Relaxed crystal structures

LaMn3Ni2 (P6/mmm), relaxed in r2SCAN:
{"group": "P6/mmm", "cell": {"a": 9.13, "c": 4.177}, "sites": [["La", "1a", 0, 0, 0], ["La", "2d", "1/3", "2/3", 0.5], ["Ni", "6l", 0.1817, 0.3634, 0], ["Mn", "3f", 0.5, 0, 0], ["Mn", "6k", 0.2942, 0, 0.5]]}

LaFe3Ni2 (P6/mmm), relaxed in r2SCAN:
{"group": "P6/mmm", "cell": {"a": 5.078, "c": 4.104}, "sites": [["La", "1a", 0, 0, 0], ["Ni", "2c", "1/3", "2/3", 0], ["Fe", "3g", 0.5, 0, 0.5]]}

LaMn3Ni3 (P63/mmc), relaxed in r2SCAN:
{"group": "P6_3/mmc", "cell": {"a": 5.075, "c": 19.472}, "sites": [["La", "2a", 0, 0, 0], ["La", "2c", "1/3", "2/3", 0.25], ["Mn", "2b", 0, 0, 0.25], ["Mn", "2d", "1/3", "2/3", 0.75], ["Mn", "4f", "1/3", "2/3", 0.0936], ["Mn", "4f", "1/3", "2/3", 0.5471], ["Ni", "12k", 0.8357, 0.6714, 0.1446]]}

LaMn2Ni4 (P63/mmc), relaxed in r2SCAN:
{"group": "P6_3/mmc", "cell": {"a": 4.986, "c": 19.225}, "sites": [["La", "2a", 0, 0, 0], ["La", "2c", "1/3", "2/3", 0.25], ["Mn", "2b", 0, 0, 0.25], ["Mn", "2d", "1/3", "2/3", 0.75], ["Mn", "4f", "1/3", "2/3", 0.0867], ["Ni", "4f", "1/3", "2/3", 0.5429], ["Ni", "12k", 0.8327, 0.6654, 0.1435]]}

LaMn2Ni3 (Amm2), relaxed in r2SCAN:
{"group": "Amm2", "cell": {"a": 4.097, "b": 5.115, "c": 8.944}, "sites": [["La", "2a", 0, 0, 0], ["Mn", "2a", 0, 0, 0.3196], ["Ni", "2a", 0, 0, 0.6774], ["Mn", "2b", 0.5, 0, 0.5201], ["Ni", "4e", 0.5, 0.2563, 0.2676]]}

LaMn3Ni2 (P6/mmm), relaxed in r2SCAN:
{"group": "P6/mmm", "cell": {"a": 9.14, "c": 4.099}, "sites": [["La", "1a", 0, 0, 0], ["La", "2c", "1/3", "2/3", 0], ["Mn", "6j", 0.3239, 0, 0], ["Mn", "3g", 0.5, 0, 0.5], ["Ni", "6m", 0.1657, 0.3314, 0.5]]}

LaMn2Ni3 (Pmma), relaxed in r2SCAN:
{"group": "Pmma", "cell": {"a": 9.036, "b": 4.086, "c": 5.112}, "sites": [["La", "2e", 0.25, 0, 0.2336], ["Mn", "2b", 0, 0.5, 0], ["Mn", "2f", 0.25, 0.5, 0.7164], ["Ni", "2d", 0, 0.5, 0.5], ["Ni", "4i", 0.0792, 0, 0.7271]]}

LaMn2Ni3 (P6/mmm), relaxed in r2SCAN:
{"group": "P6/mmm", "cell": {"a": 10.497, "c": 3.973}, "sites": [["La", "1b", 0, 0, 0.5], ["La", "3f", 0.5, 0, 0], ["Mn", "2c", "1/3", "2/3", 0], ["Mn", "6l", 0.1619, 0.3238, 0], ["Ni", "6k", 0.2685, 0, 0.5], ["Ni", "6m", 0.2506, 0.5012, 0.5]]}
